Relaxed structures from a DFT study of Ti on Ge's site in GeSi3 (P-4m2)

They can include metastable forms and reference structures, such as a clean host or a free molecule. Learned potentials proposed many of the starting structures, and made any amorphous part.

A periodic cell (Ge11Si36Ti, charge +1, net moment 1 μB), relaxed in DD-RSH-CAM:
48
Lattice="-3.8855 -7.7711 -5.4926 3.8855 -7.7711 5.4926 -7.7711 3.8855 5.4926" pbc="T T T"
Si -1.97 -9.666 -2.75
Si -5.803 -5.822 -2.709
Si -1.937 -5.821 -2.738
Si -1.965 -11.63 -1.417
Si -5.842 -7.753 -1.371
Si -1.951 -7.747 -1.383
Si -5.848 -3.862 -1.381
Si -1.981 -3.85 -1.4
Ge -0.009 -11.761 -0.015
Ge -3.885 -11.61 0.011
Ge -7.783 -7.742 0.04
Ge -3.892 -7.746 0.029
Ge -7.821 -3.885 -0.001
Ge -3.912 -3.852 0.041
Ge -0.015 -3.897 0.085
Si 0.006 -13.706 1.441
Si -0.049 -9.751 1.379
Si -3.903 -9.685 1.43
Si -7.784 -5.797 1.434
Si -3.892 -5.808 1.431
Si -7.782 -1.935 1.401
Si -3.881 -1.9 1.431
Si -0.001 -1.612 1.377
Si 0.013 -5.865 1.493
Si 1.885 -9.687 2.701
Si -5.849 -1.92 2.747
Si -1.917 -1.888 2.74
Si -5.84 -9.715 2.771
Si -1.955 -9.699 2.768
Si -5.837 -5.808 2.77
Si -1.959 -5.799 2.781
Si 1.967 -5.836 2.799
Si -5.824 -7.765 4.096
Si -1.906 -7.752 4.104
Si -5.814 -3.859 4.095
Si -1.922 -3.837 4.08
Si -5.823 0.03 4.085
Si -5.964 -11.599 4.192
Si 2.109 -7.73 4.207
Ti -7.74 2.218 4.324
Ge -3.871 -7.768 5.497
Ge 0.066 -7.766 5.48
Ge -7.763 -3.875 5.49
Ge -3.866 -3.848 5.497
Si -3.875 -5.811 6.875
Si 0.082 -5.805 6.863
Si -3.893 -1.924 6.918
Si -1.858 -5.793 8.185

A periodic cell (Ge11Si36Ti), relaxed in DD-RSH-CAM:
48
Lattice="-3.8855 -7.7711 -5.4926 3.8855 -7.7711 5.4926 -7.7711 3.8855 5.4926" pbc="T T T"
Si -2.008 -9.72 -2.784
Si -1.995 -5.8 -2.779
Si -5.923 -5.806 -2.697
Si -1.958 -7.758 -1.457
Si -1.939 -11.653 -1.423
Si -5.851 -7.778 -1.412
Si -5.914 -3.865 -1.384
Si -1.978 -3.89 -1.397
Ge -3.884 -7.75 -0.041
Ge -0.018 -7.774 -0.005
Ge -7.911 -3.874 -0.025
Ge -3.935 -3.893 0.005
Ge -0.011 -3.949 -0.016
Ti -11.107 -3.879 0.37
Si -3.853 -9.688 1.345
Si 0.046 -9.684 1.444
Si 0.044 -5.871 1.444
Si -7.823 -5.828 1.376
Si -3.898 -5.838 1.398
Si -0.156 -2.066 1.431
Si -7.83 -1.926 1.37
Si -3.928 -1.938 1.384
Si -0.136 -13.464 1.455
Si -5.805 -9.662 2.638
Si -1.939 -9.714 2.733
Si -5.86 -5.826 2.722
Si -1.938 -5.839 2.739
Si -5.878 -1.949 2.716
Si 1.998 -9.682 2.823
Si -2.044 -1.984 2.799
Si -5.882 -11.658 3.835
Si -5.811 -7.776 4.047
Si -5.853 -0.004 4.048
Si -1.86 -7.781 4.072
Si -5.851 -3.888 4.064
Si -1.977 -3.922 4.113
Si 2.289 -7.791 4.273
Ge -3.849 -7.777 5.442
Ge 0.148 -7.797 5.438
Ge -7.753 -7.715 5.471
Ge -3.921 -3.913 5.5
Ge 0 -3.889 5.48
Ge -3.922 -0.002 5.47
Si 0.003 -5.866 6.834
Si -3.917 -5.866 6.873
Si -3.906 -1.943 6.867
Si -1.937 -5.888 8.135
Si -5.767 -2.002 8.316

A periodic cell (Ge11Si36Ti, charge -1, net moment 1 μB), relaxed in DD-RSH-CAM:
48
Lattice="-3.8855 -7.7711 -5.4926 3.8855 -7.7711 5.4926 -7.7711 3.8855 5.4926" pbc="T T T"
Si -3.921 -6.242 -3.978
Si -2.047 -9.576 -2.782
Si -5.811 -5.793 -2.652
Si -1.967 -5.813 -2.72
Si -1.967 -11.61 -1.475
Si -1.917 -7.731 -1.351
Si -1.929 -3.874 -1.417
Si -5.838 -3.83 -1.352
Si -5.889 -7.72 -1.316
Ge -0.051 -11.945 0.017
Ge -3.864 -11.63 0
Ge 0.016 -7.857 0.036
Ge -3.889 -7.745 0.037
Ge -7.829 -3.87 -0.005
Ge -3.862 -3.852 0.034
Ge -7.839 -7.737 0.073
Ge -0.006 -3.928 0.125
Si 0.008 -1.04 1.266
Si -0.017 -9.89 1.379
Si -3.884 -9.699 1.427
Si -3.903 -5.809 1.444
Si -7.795 -1.939 1.419
Si -3.849 -1.907 1.434
Si 0.016 -5.922 1.459
Si -7.824 -5.777 1.454
Si 1.88 -9.643 2.74
Si -5.827 -1.944 2.732
Si -1.84 -1.759 2.69
Si -5.825 -9.761 2.77
Si -1.931 -9.684 2.769
Si 1.944 -5.862 2.801
Si -5.864 -5.845 2.787
Si -1.945 -5.779 2.773
Si -1.876 -3.766 4.019
Si -5.854 -7.821 4.117
Si -1.908 -7.729 4.113
Si -5.822 -3.883 4.098
Si -5.852 -0.014 4.068
Si -5.988 -11.654 4.192
Si 2.12 -7.749 4.199
Ti -7.719 2.079 4.348
Ge -3.885 -7.764 5.51
Ge 0.079 -7.77 5.475
Ge -3.838 -3.836 5.462
Si -3.859 -5.789 6.884
Si 0.089 -5.827 6.883
Si -3.899 -1.935 6.928
Si -1.846 -5.808 8.181

A periodic cell (Ge11Si36Ti, charge -2, net moment 2 μB), relaxed in DD-RSH-CAM:
48
Lattice="-3.8855 -7.7711 -5.4926 3.8855 -7.7711 5.4926 -7.7711 3.8855 5.4926" pbc="T T T"
Si -3.916 -6.243 -4.004
Si -2.059 -9.575 -2.799
Si -5.81 -5.8 -2.671
Si -1.972 -5.809 -2.721
Si -1.967 -11.6 -1.484
Si -1.92 -7.731 -1.366
Si -1.915 -3.87 -1.426
Si -5.835 -3.84 -1.359
Si -5.889 -7.727 -1.329
Ge -0.057 -11.934 0.027
Ge -3.862 -11.635 0.005
Ge 0.011 -7.839 0.036
Ge -3.889 -7.743 0.031
Ge -7.828 -3.858 -0.013
Ge -3.851 -3.855 0.021
Ge -7.833 -7.73 0.072
Ge 0.002 -3.934 0.13
Si -0.005 -1.051 1.213
Si -0.01 -9.873 1.377
Si -3.894 -9.696 1.428
Si -3.903 -5.802 1.439
Si -7.793 -1.935 1.423
Si -3.851 -1.909 1.426
Si 0.016 -5.911 1.465
Si -7.819 -5.766 1.451
Si 1.89 -9.638 2.727
Si -5.824 -1.923 2.734
Si -1.833 -1.769 2.676
Si -5.828 -9.746 2.787
Si -1.934 -9.69 2.763
Si 1.945 -5.862 2.814
Si -5.861 -5.827 2.796
Si -1.948 -5.78 2.777
Si -1.878 -3.762 4.021
Si -5.861 -7.802 4.119
Si -1.917 -7.738 4.11
Si -5.82 -3.863 4.098
Si -5.851 0 4.071
Si -5.988 -11.627 4.189
Si 2.129 -7.756 4.202
Ti -7.75 2.036 4.3
Ge -3.887 -7.757 5.518
Ge 0.078 -7.778 5.461
Ge -3.836 -3.823 5.471
Si -3.862 -5.777 6.885
Si 0.062 -5.844 6.886
Si -3.899 -1.919 6.937
Si -1.845 -5.742 8.222

A periodic cell (Ge11Si36Ti, charge -4), relaxed in DD-RSH-CAM:
48
Lattice="-3.8855 -7.7711 -5.4926 3.8855 -7.7711 5.4926 -7.7711 3.8855 5.4926" pbc="T T T"
Si -2.047 -9.62 -2.801
Si -5.668 -5.859 -2.815
Si -1.999 -5.845 -2.812
Si -1.916 -11.582 -1.452
Si -1.935 -3.925 -1.46
Si -5.854 -7.757 -1.406
Si -1.942 -7.732 -1.411
Si -5.85 -3.917 -1.432
Ge -7.874 -3.846 -0.053
Ge -3.855 -11.631 0.01
Ge -3.896 -7.761 0.032
Ge -7.807 -7.72 0.027
Ge -0.006 -7.739 0.023
Ge -3.874 -3.858 -0.003
Ge -0.01 -11.798 0.088
Ge -0.028 -3.895 0.161
Si 0.106 -14.108 1.148
Si -0.018 -1.177 1.236
Si -0.034 -9.741 1.395
Si -7.814 -5.756 1.423
Si -3.896 -5.799 1.423
Si -7.769 -1.941 1.424
Si -3.857 -1.915 1.422
Si -3.939 -9.706 1.463
Si 0.045 -5.844 1.488
Si -1.831 -1.88 2.675
Si -1.96 -9.707 2.776
Si 1.881 -9.659 2.783
Si -5.846 -5.823 2.775
Si -1.938 -5.811 2.775
Si -5.819 -1.93 2.751
Si -5.872 -9.765 2.852
Si 1.983 -5.851 2.851
Si -1.908 -3.818 4.045
Si -5.854 0.001 4.048
Si -5.859 -7.767 4.108
Si -1.924 -7.761 4.111
Si -5.813 -3.869 4.104
Ti -7.737 2.004 4.243
Si 2.231 -7.71 4.302
Si -6.271 -11.446 4.486
Ge -3.888 -7.748 5.532
Ge 0.085 -7.742 5.484
Ge -3.845 -3.843 5.525
Si -3.879 -5.796 6.928
Si 0.063 -5.807 6.935
Si -3.89 -1.899 6.936
Si -1.857 -5.724 8.281

A periodic cell (Ge11Si36Ti, charge -3, net moment 1 μB), relaxed in DD-RSH-CAM:
48
Lattice="-3.8855 -7.7711 -5.4926 3.8855 -7.7711 5.4926 -7.7711 3.8855 5.4926" pbc="T T T"
Si -3.94 -6.237 -4.132
Si -2.073 -9.608 -2.801
Si -2.024 -5.842 -2.756
Si -5.788 -5.822 -2.7
Si -1.943 -11.597 -1.467
Si -5.881 -7.748 -1.354
Si -1.931 -7.746 -1.386
Si -5.834 -3.873 -1.37
Si -1.919 -3.916 -1.449
Ge -3.864 -11.633 0.007
Ge 0.001 -7.752 0.032
Ge -3.893 -7.747 0.025
Ge -7.839 -3.852 -0.023
Ge -3.845 -3.853 0.015
Ge -0.033 -11.837 0.067
Ge -7.824 -7.718 0.06
Ge 0.005 -3.892 0.15
Si 0.003 -1.082 1.187
Si -0.002 -9.773 1.376
Si -3.892 -9.693 1.435
Si -7.826 -5.761 1.448
Si -3.908 -5.799 1.434
Si -7.806 -1.939 1.432
Si -3.833 -1.912 1.435
Si 0.023 -5.856 1.488
Si -5.822 -1.934 2.733
Si -1.803 -1.817 2.683
Si -5.832 -9.756 2.803
Si -1.929 -9.7 2.774
Si 1.891 -9.641 2.762
Si 1.965 -5.868 2.839
Si -5.863 -5.84 2.793
Si -1.957 -5.8 2.787
Si -1.905 -3.797 4.039
Si -5.857 -7.797 4.119
Si -1.913 -7.754 4.12
Si -5.827 -3.869 4.093
Si -5.85 -0.006 4.063
Si -6.038 -11.633 4.214
Si 2.2 -7.728 4.259
Ti -7.765 2.009 4.252
Ge -3.885 -7.758 5.533
Ge 0.097 -7.779 5.465
Ge -3.86 -3.827 5.496
Si -3.863 -5.772 6.894
Si 0.06 -5.845 6.89
Si -3.897 -1.91 6.938
Si -1.848 -5.743 8.233
